Relaxed structures: Fm-3m Ag(100) on I-42m Cu2CdSnTe4(001)

9 cells of Ag(100) on 2 of Cu2CdSnTe4(001), with [01-1] along [110]; the film is strained by +1.5% and +1.5% in the plane and −2.1% along its normal. The learned potential PET-MAD placed the film on the substrate, for up to three pairs of terminations. DFT then relaxed up to 6 Å on each side of the interface, with the rest of the substrate held and the rest of the film rigid, and the same atoms of each slab alone.

The interface (Ag54Cd8Cu16Sn8Te32), relaxed in r2SCAN+rVV10:
118
Lattice="6.2137 6.2137 0 -6.2137 6.2137 0 0 0 48" pbc="T T F"
Te -1.33 1.679 6.847
Te 1.371 4.562 6.848
Te -1.33 7.892 6.847
Te 1.371 10.776 6.848
Cu -3.099 6.241 6.854
Cu 3.115 6.241 6.854
Sn -0.005 6.207 8.628
Cd -3.11 9.309 8.556
Cd 3.104 9.309 8.556
Sn -0.005 12.421 8.628
Te -1.558 4.668 10.363
Te 4.655 4.668 10.363
Te -4.664 7.753 10.364
Te 1.55 7.753 10.364
Cu 0 3.107 11.691
Cu -3.107 6.214 11.691
Cu 3.107 6.214 11.691
Cu 0 9.32 11.691
Te -1.566 1.566 13.025
Te -4.648 4.648 13.025
Te 1.566 4.648 13.025
Te -1.566 7.78 13.025
Cd 0 0 14.778
Sn -3.107 3.107 14.778
Sn 3.107 3.107 14.778
Cd 0 6.214 14.778
Te 1.566 1.566 16.532
Te -1.566 4.648 16.532
Te 4.648 4.648 16.532
Te 1.566 7.78 16.532
Cu 0 3.107 17.866
Cu -3.107 6.214 17.866
Cu 3.107 6.214 17.866
Cu 0 9.32 17.866
Te -1.541 1.541 19.2
Te -4.673 4.673 19.2
Te 1.541 4.673 19.2
Te -1.541 7.755 19.2
Sn 0 0 20.954
Cd -3.107 3.107 20.954
Cd 3.107 3.107 20.954
Sn 0 6.214 20.954
Te 1.541 1.541 22.707
Te -1.541 4.673 22.707
Te 4.673 4.673 22.707
Te 1.541 7.755 22.707
Cu 0 3.107 24.041
Cu -3.107 6.214 24.041
Cu 3.107 6.214 24.041
Cu 0 9.32 24.041
Te -1.518 7.758 25.286
Te 1.542 4.646 25.354
Te 4.596 7.814 25.373
Te -4.561 4.602 25.483
Cd 6.19 6.219 27.036
Cd -0.214 5.984 27.089
Sn -3.338 9.025 27.072
Sn -2.881 3.193 27.382
Te 4.439 4.654 28.675
Te 1.516 7.565 28.769
Te -2.564 6.385 28.98
Te 0.567 2.347 29.065
Cu -1.218 4.192 29.201
Cu -0.894 8.527 29.43
Ag 0.954 4.354 31.145
Ag 3.034 6.362 31.051
Ag -3.122 8.526 31.15
Ag -1.25 2.291 31.226
Ag -3.154 4.442 31.187
Ag -5.262 6.468 31.169
Ag -0.96 6.456 31.256
Ag 1.059 8.596 31.3
Ag -1.035 10.581 31.303
Ag 0.992 2.301 33.17
Ag -1.079 4.38 33.19
Ag 3.038 4.364 33.154
Ag 1.042 6.418 33.181
Ag -3.15 6.487 33.192
Ag 5.09 6.46 33.173
Ag -1.066 8.513 33.212
Ag 3.068 8.525 33.214
Ag 1.022 10.645 33.197
Ag -1.065 2.312 35.184
Ag -3.141 4.394 35.195
Ag 0.995 4.369 35.195
Ag -1.064 6.447 35.181
Ag 3.062 6.442 35.194
Ag -5.234 6.461 35.192
Ag -3.143 8.533 35.191
Ag 1.003 8.524 35.189
Ag -1.077 10.599 35.181
Ag 0.998 2.311 37.201
Ag -1.074 4.382 37.201
Ag 3.069 4.382 37.201
Ag -3.145 6.453 37.201
Ag 0.998 6.453 37.201
Ag 5.14 6.453 37.201
Ag -1.074 8.525 37.201
Ag 3.069 8.525 37.201
Ag 0.998 10.596 37.201
Ag -1.077 2.309 39.211
Ag -3.149 4.381 39.211
Ag 0.994 4.381 39.211
Ag -5.22 6.452 39.211
Ag -1.077 6.452 39.211
Ag 3.065 6.452 39.211
Ag -3.149 8.523 39.211
Ag 0.994 8.523 39.211
Ag -1.077 10.594 39.211
Ag 0.993 2.311 41.173
Ag -1.078 4.382 41.173
Ag 3.064 4.382 41.173
Ag -3.149 6.454 41.173
Ag 0.993 6.454 41.173
Ag 5.135 6.454 41.173
Ag -1.078 8.525 41.173
Ag 3.064 8.525 41.173
Ag 0.993 10.596 41.173

The strained slab of Fm-3m Ag(100) alone (Ag54), relaxed in r2SCAN+rVV10:
54
Lattice="6.2137 6.2137 0 -6.2137 6.2137 0 0 0 23.04" pbc="T T F"
Ag -1.069 2.306 6.538
Ag -3.14 4.377 6.538
Ag 1.003 4.377 6.538
Ag -5.211 6.448 6.538
Ag -1.069 6.448 6.538
Ag 3.074 6.448 6.538
Ag -3.14 8.519 6.538
Ag 1.003 8.519 6.538
Ag -1.069 10.591 6.538
Ag 1.003 2.305 8.489
Ag -1.068 4.376 8.489
Ag 3.074 4.376 8.489
Ag -3.139 6.448 8.489
Ag 1.003 6.448 8.489
Ag 5.145 6.448 8.489
Ag -1.068 8.519 8.489
Ag 3.074 8.519 8.489
Ag 1.003 10.59 8.489
Ag -1.067 2.305 10.492
Ag -3.139 4.376 10.492
Ag 1.004 4.376 10.492
Ag -5.21 6.447 10.492
Ag -1.067 6.447 10.492
Ag 3.075 6.447 10.492
Ag -3.139 8.518 10.492
Ag 1.004 8.518 10.492
Ag -1.067 10.59 10.492
Ag 1.005 2.305 12.52
Ag -1.066 4.376 12.52
Ag 3.076 4.376 12.52
Ag -3.138 6.447 12.52
Ag 1.005 6.447 12.52
Ag 5.147 6.447 12.52
Ag -1.066 8.518 12.52
Ag 3.076 8.518 12.52
Ag 1.005 10.589 12.52
Ag -1.07 2.303 14.53
Ag -3.142 4.374 14.53
Ag 1.001 4.374 14.53
Ag -5.213 6.446 14.53
Ag -1.07 6.446 14.53
Ag 3.072 6.446 14.53
Ag -3.142 8.517 14.53
Ag 1.001 8.517 14.53
Ag -1.07 10.588 14.53
Ag 1 2.305 16.492
Ag -1.071 4.376 16.492
Ag 3.071 4.376 16.492
Ag -3.142 6.447 16.492
Ag 1 6.447 16.492
Ag 5.143 6.447 16.492
Ag -1.071 8.518 16.492
Ag 3.071 8.518 16.492
Ag 1 10.59 16.492
